Relaxed structures from a DFT study of one Y atom on free-standing monolayer 1T-TiS2 with two S vacancies, one in each face and as close as they can be

They can include metastable forms and reference structures, such as a clean host or a free molecule. Learned potentials proposed many of the starting structures, and made any amorphous part.

A slab (S30Ti16Y, net moment 3 μB), relaxed in r2SCAN+rVV10:
47
Lattice="13.645 0 0 -6.8225 11.8169 0 0 0 17" pbc="T T F"
S 10.586 2.649 6.677
S -3.947 11.209 6.753
S 4.322 2.598 7.027
S 7.566 2.624 7.041
S 7.724 8.308 6.952
S -0.692 11.373 6.989
S 9.331 5.473 7.104
S 5.971 5.569 7.136
S -2.394 8.204 7.095
S 2.603 11.29 7.093
S 4.248 8.454 7.241
S -0.708 4.699 7.347
S 0.864 8.263 7.251
S 2.456 5.288 7.45
S 0.509 0.81 7.734
Ti -1.275 2.359 7.966
Ti -5.626 10.19 8.123
Ti 2.918 1.326 8.197
Ti -2.396 10.291 8.317
Ti 9.309 1.584 8.358
Ti 6.094 1.536 8.467
Ti -4.2 7.339 8.511
Ti 0.817 10.406 8.48
Ti 7.645 4.522 8.604
Ti 4.472 4.635 8.565
Ti 6.012 7.506 8.594
Ti 10.822 4.537 8.684
Ti 2.561 7.362 8.712
Ti -0.84 7.555 8.731
Ti 4.02 10.28 8.671
Ti 0.9 4.572 9.087
S 11.22 0.743 9.548
S 6.207 9.898 9.71
S 4.296 0.434 9.771
S -4.218 9.489 9.767
S 7.67 0.533 9.892
S 2.201 2.795 10.017
S 5.928 3.448 9.974
S 9.26 3.405 9.983
S -2.57 6.471 10.03
S 7.708 6.532 9.985
S -0.813 9.442 9.996
S 4.353 6.461 10.072
S 2.535 9.441 10.1
S -0.998 3.405 10.154
Y 0.08 0.957 10.323
S 0.84 6.504 10.261

A slab (S30Ti16Y, net moment 1 μB), relaxed in r2SCAN+rVV10:
47
Lattice="13.645 0 0 -6.8225 11.8169 0 0 0 17" pbc="T T F"
S 0.85 2.443 6.694
S 4.399 2.537 6.681
S 10.965 2.546 6.72
S 7.683 8.201 6.678
S -4.278 11.351 6.677
S 7.682 2.498 6.832
S -0.884 5.444 6.811
S 2.612 5.439 6.758
S 6.004 5.379 6.81
S 9.344 5.392 6.802
S -2.56 8.348 6.814
S 0.843 8.377 6.84
S -0.807 11.372 6.769
S 4.259 8.441 6.89
S 2.618 11.303 6.908
Ti 2.773 1.61 7.907
Ti -5.691 10.061 7.936
Ti -0.945 1.867 7.999
Ti 0.905 4.52 8.134
Ti -2.458 10.359 8.14
Ti 9.321 1.509 8.229
Ti 4.307 4.5 8.241
Ti 11.006 4.534 8.238
Ti 2.492 7.302 8.237
Ti 5.952 7.297 8.187
Ti 9.41 7.269 8.227
Ti -0.871 7.39 8.216
Ti 6.058 1.484 8.258
Ti 7.659 4.416 8.322
Ti 0.746 10.336 8.253
Ti 3.963 10.169 8.432
S 4.136 0.531 9.527
S 11.291 0.514 9.532
S 2.523 3.337 9.521
S 6.079 9.465 9.483
S -0.789 3.413 9.621
S 0.821 6.364 9.648
S -4.309 9.473 9.611
S 7.655 0.49 9.69
S 5.952 3.444 9.679
S 9.385 3.441 9.681
S -2.553 6.42 9.692
S 4.249 6.389 9.664
S 7.658 6.418 9.662
S -0.915 9.353 9.653
S 2.445 9.289 9.794
Y 6.851 11.741 10.323

A slab (S30Ti16Y, net moment 3 μB), relaxed in r2SCAN+rVV10:
47
Lattice="13.645 0 0 -6.8225 11.8169 0 0 0 17" pbc="T T F"
S 9.062 5.628 6.409
S 10.904 2.478 6.529
S 7.552 8.447 6.631
S -4.091 11.379 6.56
S 7.605 2.548 6.661
S -2.398 8.292 6.707
S -0.708 11.361 6.664
S 4.31 2.576 6.767
S 2.655 11.208 6.84
S 5.858 5.486 6.852
S 0.865 8.238 6.976
S 4.198 8.402 7.03
S -0.569 4.528 7.348
S 2.454 5.319 7.256
Ti 10.747 4.721 7.617
Ti -5.71 10.276 7.884
S 0.426 0.94 7.978
Ti 9.322 1.511 7.97
Ti 9.328 7.456 8.014
Ti -2.466 10.347 7.968
Ti 2.885 1.467 8.099
Ti 6.103 1.535 8.145
Ti 7.659 4.499 8.123
Ti 0.782 10.41 8.183
Ti 5.935 7.332 8.293
Ti 4.361 4.483 8.443
Ti -0.883 7.565 8.402
Ti 2.535 7.355 8.506
Ti 3.99 10.206 8.501
Ti 12.026 2.595 8.657
Ti 1.008 4.569 9.036
S 9.676 3.515 9.351
S -2.639 6.326 9.378
S -4.242 9.477 9.434
S 4.324 0.442 9.512
S 6.151 9.71 9.528
S 7.671 0.539 9.576
S 10.942 0.597 9.64
S 7.755 6.467 9.559
S 6.153 3.42 9.652
S -0.893 9.454 9.652
S 2.736 3.167 9.798
S 4.37 6.437 9.859
S 2.441 9.411 9.881
S 0.774 6.575 10.049
Y 13.358 0.448 10.393
S -0.409 3.131 10.591

A slab (S30Ti16Y, net moment 1 μB), relaxed in r2SCAN+rVV10:
47
Lattice="13.645 0 0 -6.8225 11.8169 0 0 0 17" pbc="T T F"
S -3.818 11.114 5.842
S 4.489 2.502 6.067
S 7.651 8.296 6.122
S -2.438 8.218 6.225
S 6.008 5.374 6.254
S 2.61 5.547 6.29
S -0.566 11.353 6.288
S 9.32 5.357 6.372
S 7.867 2.47 6.538
S -0.903 5.24 6.517
S 0.934 8.434 6.453
S 0.602 0.734 6.741
S 4.35 8.682 6.655
S 2.79 11.486 6.803
Ti 2.917 1.295 7.162
Ti -5.605 10.248 7.222
Ti -2.374 10.27 7.513
Ti 5.951 7.199 7.629
Ti 6.068 1.49 7.738
Ti 4.363 4.414 7.653
Ti 1.025 4.8 7.683
Ti 9.327 7.421 7.662
Ti -0.848 7.453 7.756
S 11.609 2.429 7.929
Ti 7.636 4.414 7.895
Ti 10.838 4.688 7.908
Ti 2.651 7.494 7.888
Ti 0.807 10.361 7.899
Ti 9.211 1.497 8.297
Ti 4.029 10.328 8.345
S 2.128 3.027 8.714
S 4.138 0.452 8.903
S -4.207 9.484 8.904
S 6.349 10.243 8.989
S 4.324 6.339 9.148
S 7.605 6.587 9.148
S 5.81 3.409 9.198
S 0.875 6.376 9.25
S -2.596 6.524 9.24
S -0.859 9.321 9.188
Y -0.044 1.082 9.251
S 7.441 0.463 9.425
S 2.428 9.256 9.524
S 9.17 3.709 9.575
S 10.724 0.366 10.104
Ti 11.092 2.594 10.238
S -0.585 2.896 11.158

A slab (S30Ti16Y, net moment 1 μB), relaxed in r2SCAN+rVV10:
47
Lattice="13.645 0 0 -6.8225 11.8169 0 0 0 17" pbc="T T F"
S 4.621 2.549 5.941
S -4.172 11.294 5.914
S 2.757 5.559 6.05
S 6.102 5.308 6.142
S 7.671 8.219 6.085
S -2.474 8.251 6.155
S -0.69 11.32 6.196
S -0.949 5.204 6.348
S 9.354 5.291 6.284
S 0.923 8.39 6.299
S 0.789 2.318 6.37
S 7.872 2.401 6.484
S 4.424 8.685 6.657
S 2.694 11.445 6.714
Ti 2.94 1.583 7.023
Ti 1.165 4.569 7.244
Ti -5.565 10.079 7.27
Ti 5.973 7.091 7.515
Ti -2.418 10.277 7.469
Ti 4.422 4.398 7.591
Ti -0.787 7.325 7.604
Ti 9.393 7.332 7.603
Ti 6.04 1.454 7.68
Ti 2.644 7.452 7.749
Ti 7.665 4.346 7.829
Ti 10.882 4.598 7.787
Ti 0.724 10.29 7.786
S 11.581 2.289 7.883
Ti 9.128 1.399 8.278
Ti 3.943 10.38 8.269
S 6.355 10.92 8.546
S 4.026 0.493 8.804
S 2.509 3.305 8.807
S 0.893 6.179 8.94
S -4.217 9.371 8.926
Y 0.345 1.623 8.97
S 4.332 6.327 9.045
S 5.871 3.374 9.136
S -2.534 6.421 9.129
S 7.608 6.512 9.065
S -0.954 9.228 9.068
S 7.339 0.354 9.355
S 2.354 9.175 9.391
S 9.219 3.643 9.522
S 10.491 0.252 10.103
Ti 11.076 2.414 10.168
S -0.596 2.809 11.086

A slab (S30Ti16Y), relaxed in r2SCAN+rVV10:
47
Lattice="13.645 0 0 -6.8225 11.8169 0 0 0 17" pbc="T T F"
S 4.496 2.528 6.442
S 7.746 8.118 6.383
S -4.156 11.361 6.428
S 6.025 5.29 6.496
S 0.936 2.423 6.599
S 9.444 5.284 6.606
S 2.593 5.455 6.609
S -2.465 8.261 6.582
S -0.733 11.317 6.601
S 7.717 2.396 6.699
S -0.848 5.303 6.698
S 0.894 8.347 6.69
S 10.968 2.403 6.781
S 2.592 11.325 6.848
S 4.308 8.531 6.866
Ti -5.48 9.945 7.585
Ti 2.896 1.644 7.686
Ti 5.996 7.09 7.846
Ti -2.387 10.303 7.943
Ti 4.368 4.425 8.036
Ti 0.987 4.462 7.977
Ti 9.495 7.151 7.962
Ti -0.817 7.295 8.006
Ti 6.089 1.463 8.098
Ti 7.736 4.347 8.074
Ti 2.557 7.332 8.102
Y 12.829 1.311 8.156
Ti 11.057 4.351 8.19
Ti 0.747 10.29 8.154
Ti 9.324 1.51 8.318
Ti 3.891 10.297 8.374
S 6.305 10.536 8.728
S 4.164 0.478 9.302
S 2.614 3.318 9.341
S -4.228 9.281 9.296
S 4.359 6.393 9.427
S 7.643 6.467 9.38
S 5.951 3.421 9.487
S 0.892 6.323 9.484
S -2.552 6.382 9.505
S -0.916 9.261 9.492
S 7.536 0.455 9.622
S -0.727 3.447 9.703
S 9.219 3.567 9.674
S 2.414 9.233 9.698
S 10.851 0.426 9.954
Ti 10.999 2.594 10.617

A slab (S30Ti16Y, net moment 1 μB), relaxed in r2SCAN+rVV10:
47
Lattice="13.645 0 0 -6.8225 11.8169 0 0 0 17" pbc="T T F"
S 4.495 2.562 6.661
S 6.029 5.436 6.67
S 9.32 5.378 6.689
S 7.748 8.207 6.66
S 2.629 5.482 6.817
S 7.738 2.419 6.903
S 0.942 2.526 6.947
S -0.812 5.305 6.93
S -2.508 8.387 6.878
S 0.845 8.355 6.897
S -0.874 11.292 6.869
S 4.264 8.534 6.986
S 2.59 11.309 7.037
S -4.776 11.507 7.204
S 11.307 2.302 7.63
Ti 2.933 1.811 8.03
Ti 10.904 4.603 8.092
Ti 5.971 7.236 8.089
Ti 7.662 4.422 8.229
Ti 4.474 4.544 8.228
Ti 9.454 7.256 8.217
Ti 6.046 1.449 8.274
Ti 1.144 4.514 8.26
Ti -0.808 7.276 8.258
Ti 2.566 7.369 8.327
Ti -5.601 9.726 8.264
Ti 0.713 10.27 8.338
Ti -2.42 10.262 8.374
Ti 9.167 1.35 8.469
Y -0.322 0.877 8.6
Ti 3.858 10.179 8.597
S 6.138 10.023 9.434
S 4.175 0.544 9.584
S 2.779 3.482 9.627
S 7.629 6.468 9.602
S 5.993 3.454 9.665
S -2.509 6.269 9.688
S 0.85 6.335 9.729
S 4.357 6.457 9.666
S 7.51 0.44 9.847
S 9.25 3.596 9.784
S -4.094 9.17 9.817
S -0.895 9.253 9.778
S 2.331 9.22 9.917
S 10.821 0.355 10.11
Ti 11.285 2.591 10.075
S -0.155 2.874 10.34

A slab (S30Ti16Y, net moment 3 μB), relaxed in r2SCAN+rVV10:
47
Lattice="13.645 0 0 -6.8225 11.8169 0 0 0 17" pbc="T T F"
Y 13.117 0.641 6.749
S 0.927 2.695 6.747
S 4.331 2.579 6.785
S 7.521 2.555 6.785
S -0.85 5.494 6.924
S -0.894 11.282 6.929
S 2.639 5.529 6.97
S 9.318 5.466 7.046
S -2.641 8.415 7.023
S 0.906 8.389 6.983
S 11.153 2.446 7.108
S 6 5.443 7.061
S 4.366 8.381 7.238
S 2.924 11.261 7.185
S -4.912 11.362 7.243
S 7.583 8.375 7.275
Ti 9.01 1.491 8.06
Ti 2.703 1.724 8.059
Ti 5.887 1.481 8.316
Ti 0.918 4.604 8.324
Ti -0.842 7.447 8.347
Ti 7.665 4.429 8.45
Ti 4.325 4.494 8.441
Ti -2.509 4.63 8.368
Ti -2.451 10.325 8.446
Ti 0.825 10.332 8.37
Ti -4.184 7.316 8.513
Ti 2.511 7.324 8.489
Ti 5.991 7.18 8.724
Ti 4.187 9.987 8.816
Ti 7.648 9.946 8.902
S 12.715 0.014 9.244
Ti 11.551 2.099 9.409
S 4.078 0.545 9.631
S 7.669 0.527 9.705
S 2.479 3.363 9.679
S 9.488 3.204 9.752
S 5.948 3.376 9.804
S 0.797 6.481 9.834
S -0.862 9.401 9.834
S -2.5 6.444 9.898
S -0.769 3.761 9.969
S 7.772 6.229 9.988
S 4.157 6.265 9.977
S -4.179 9.312 10.033
S 2.432 9.308 10.024
S 5.912 9.051 10.253

A slab (S30Ti16Y, net moment 1 μB), relaxed in r2SCAN+rVV10:
47
Lattice="13.645 0 0 -6.8225 11.8169 0 0 0 17" pbc="T T F"
S -4.042 11.297 6.064
S 4.367 2.508 6.199
S 2.64 5.572 6.225
S -2.505 8.337 6.242
S 7.664 8.387 6.206
S 5.968 5.489 6.317
S 9.246 5.467 6.274
S 0.897 8.477 6.35
S -0.687 11.411 6.274
S 7.783 2.541 6.431
S -0.856 5.321 6.399
S 4.317 8.606 6.478
S 2.766 11.47 6.629
S 11.537 2.45 7.429
Ti 2.883 1.355 7.544
Ti -5.59 10.236 7.493
Ti 1.06 4.84 7.629
Ti -2.374 10.316 7.589
Ti 6.06 1.532 7.739
Ti 4.353 4.437 7.703
Ti 10.844 4.708 7.677
Ti 5.978 7.347 7.74
Ti 9.352 7.43 7.707
Ti -0.866 7.486 7.691
S 0.547 0.69 7.829
Ti 7.634 4.49 7.845
Ti 2.6 7.505 7.76
Ti 0.791 10.398 7.802
Ti 9.204 1.542 8.027
Ti 4.007 10.227 8.154
S 2.368 3.34 8.814
S 4.25 0.488 9.095
S 4.308 6.412 9.139
S -4.177 9.466 9.092
S 6.155 9.58 9.095
S 5.877 3.481 9.208
S 0.876 6.439 9.174
S -2.537 6.463 9.163
S 7.654 6.543 9.193
S -0.844 9.353 9.172
S 7.549 0.521 9.327
S 9.294 3.663 9.414
S 2.41 9.272 9.401
Ti 11.325 2.568 9.715
S 10.827 0.328 9.852
Y 13.454 0.142 10.199
S -0.446 2.628 10.936
